Relaxed crystal structures

MgMn(BO3)2 (R-3), relaxed in r2SCAN+U:
{"group": "R-3", "cell": {"a": 4.578, "c": 14.422}, "sites": [["Mg", "3a", 0, 0, 0], ["Mn", "3b", 0, 0, 0.5], ["B", "6c", 0, 0, 0.2418], ["O", "18f", 0.2899, -0.0198, 0.2445]]}

MgMnAl2O6 (R3), relaxed in r2SCAN+U:
{"group": "R3", "cell": {"a": 4.864, "c": 13.161}, "sites": [["Al", "3a", 0, 0, 0.149], ["Mg", "3a", 0, 0, 0.3571], ["Mn", "3a", 0, 0, 0.651], ["Al", "3a", 0, 0, 0.8506], ["O", "9b", 0.311, -0.0077, 0.245], ["O", "9b", 0.693, -0.026, 0.7503]]}

BeMnAl2O6 (P-1), relaxed in r2SCAN+U:
{"group": "P-1", "cell": {"a": 7.186, "b": 5.436, "c": 4.406, "alpha": 90.67, "beta": 90.66, "gamma": 80.92}, "sites": [["Al", "1a", 0, 0, 0], ["Al", "1c", 0, 0.5, 0], ["Al", "2i", 0.3549, 0.1868, 0.993], ["Mn", "2i", 0.3293, 0.6825, 0.5102], ["Be", "2i", 0.1214, 0.2249, 0.439], ["O", "2i", 0.117, 0.226, 0.7913], ["O", "2i", 0.0904, 0.7278, 0.7407], ["O", "2i", 0.2133, 0.9705, 0.268], ["O", "2i", 0.2163, 0.4396, 0.2537], ["O", "2i", 0.4341, 0.89, 0.7788], ["O", "2i", 0.4487, 0.3954, 0.7182]]}

BeMnAl2O6 (P-1), relaxed in r2SCAN:
{"group": "P-1", "cell": {"a": 7.177, "b": 5.431, "c": 4.405, "alpha": 90.69, "beta": 90.66, "gamma": 80.84}, "sites": [["Al", "1a", 0, 0, 0], ["Al", "1c", 0, 0.5, 0], ["Al", "2i", 0.3549, 0.1873, 0.9931], ["Mn", "2i", 0.3299, 0.6825, 0.5104], ["Be", "2i", 0.1214, 0.2249, 0.4389], ["O", "2i", 0.1171, 0.2257, 0.7913], ["O", "2i", 0.0906, 0.7277, 0.7405], ["O", "2i", 0.2139, 0.9696, 0.2683], ["O", "2i", 0.2165, 0.4396, 0.254], ["O", "2i", 0.4337, 0.8895, 0.7783], ["O", "2i", 0.4489, 0.3953, 0.7177]]}

BeMnAl2O6 (Pmn21), relaxed in r2SCAN+U:
{"group": "Pmn2_1", "cell": {"a": 8.121, "b": 4.438, "c": 4.771}, "sites": [["Mn", "2a", 0, 0.7409, 0.985], ["Al", "4b", 0.1919, 0.7388, 0.5014], ["Be", "2a", 0, 0.1706, 0.3473], ["O", "2a", 0, 0.5237, 0.3251], ["O", "2a", 0, -0.0386, 0.6419], ["O", "4b", 0.1554, 0.0024, 0.1842], ["O", "4b", 0.1671, 0.5183, 0.8267]]}

Al3BO6 (Pmn21), relaxed in r2SCAN+U:
{"group": "Pmn2_1", "cell": {"a": 8.159, "b": 4.278, "c": 4.796}, "sites": [["Al", "2a", 0, 0.7203, 0.985], ["Al", "4b", 0.1932, 0.7256, 0.5045], ["B", "2a", 0, 0.1506, 0.3389], ["O", "2a", 0, 0.4838, 0.3291], ["O", "2a", 0, -0.0239, 0.6103], ["O", "4b", 0.1445, 0.0036, 0.1863], ["O", "4b", 0.167, 0.5207, 0.8279]]}

Al3BO6 (P-1), relaxed in r2SCAN+U:
{"group": "P-1", "cell": {"a": 7.23, "b": 5.632, "c": 4.341, "alpha": 89.56, "beta": 89.21, "gamma": 76.8}, "sites": [["Al", "1a", 0, 0, 0], ["Al", "1c", 0, 0.5, 0], ["Al", "2i", 0.3705, 0.1973, 0.9628], ["Al", "2i", 0.3467, 0.6994, 0.5415], ["B", "2i", 0.1162, 0.2097, 0.4157], ["O", "2i", 0.1086, 0.2269, 0.7481], ["O", "2i", 0.0891, 0.727, 0.7459], ["O", "2i", 0.196, 0.9677, 0.29], ["O", "2i", 0.2039, 0.3884, 0.2493], ["O", "2i", 0.4314, 0.9011, 0.7879], ["O", "2i", 0.4486, 0.4025, 0.7188]]}

MgMnSi2O6 (C2/c), relaxed in r2SCAN+U:
{"group": "C2/c", "cell": {"a": 9.842, "b": 8.851, "c": 5.334, "beta": 110.04}, "sites": [["Mn", "4e", 0, 0.271, 0.25], ["Mg", "4e", 0, 0.9056, 0.25], ["Si", "8f", 0.2932, 0.0908, 0.2669], ["O", "8f", 0.1185, 0.0888, 0.152], ["O", "8f", 0.3707, 0.2515, 0.3394], ["O", "8f", 0.3536, -0.0011, 0.0575]]}
